Relaxed structures: P-3m1 La2O2S(0001) on R-3m Ge4As2Te7(0001)

1 cell of La2O2S(0001) on 1 of Ge4As2Te7(0001), with [1-210] along [1-210]; the film is strained by +2.5% and +2.5% in the plane and −2.1% along its normal. The learned potential PET-MAD placed the film on the substrate, for up to three pairs of terminations. DFT then relaxed up to 6 Å on each side of the interface, with the rest of the substrate held and the rest of the film rigid, and the same atoms of each slab alone.

The interface (2 As, 4 Ge, 6 La, 6 O, 3 S and 7 Te atoms), relaxed in r2SCAN+rVV10:
28
Lattice="4.1423 0 0 -2.0711 3.5873 0 0 0 56" pbc="T T F"
Te 0.001 0.001 7.188
As 0.001 2.392 8.725
Te 2.075 1.198 10.56
Ge 0 0 12.225
Te 0 2.392 14.021
Ge 2.071 1.196 15.734
Te 0 0 17.494
Ge 0 2.392 19.255
Te 2.071 1.196 20.967
Ge 0 0 22.763
Te 0.047 2.39 24.453
As 1.89 1.196 26.311
Te 2.08 3.565 27.849
O 0.476 2.429 30.377
La 2.553 1.253 30.876
S 0.483 0.049 32.783
La 0.489 2.442 34.682
O 2.562 1.246 35.297
O 0.491 2.442 37.048
La 2.563 1.246 37.663
S 0.492 0.05 39.567
La 0.492 2.442 41.471
O 2.562 1.246 42.086
O 0.491 2.442 43.837
La 2.562 1.237 44.45
S 0.489 0.044 46.376
La 0.491 2.433 48.307
O 2.563 1.238 48.842

The strained slab of P-3m1 La2O2S(0001) alone (6 La, 6 O and 3 S atoms), relaxed in r2SCAN+rVV10:
15
Lattice="4.1423 0 0 -2.0711 3.5873 0 0 0 32" pbc="T T F"
O 0.544 2.451 6.764
La 2.615 1.256 7.296
S 0.545 0.06 9.207
La 0.546 2.452 11.111
O 2.618 1.256 11.731
O 0.547 2.452 13.482
La 2.618 1.256 14.096
S 0.547 0.06 16
La 0.547 2.451 17.904
O 2.618 1.256 18.519
O 0.547 2.452 20.27
La 2.617 1.247 20.883
S 0.544 0.054 22.81
La 0.547 2.443 24.741
O 2.618 1.248 25.276
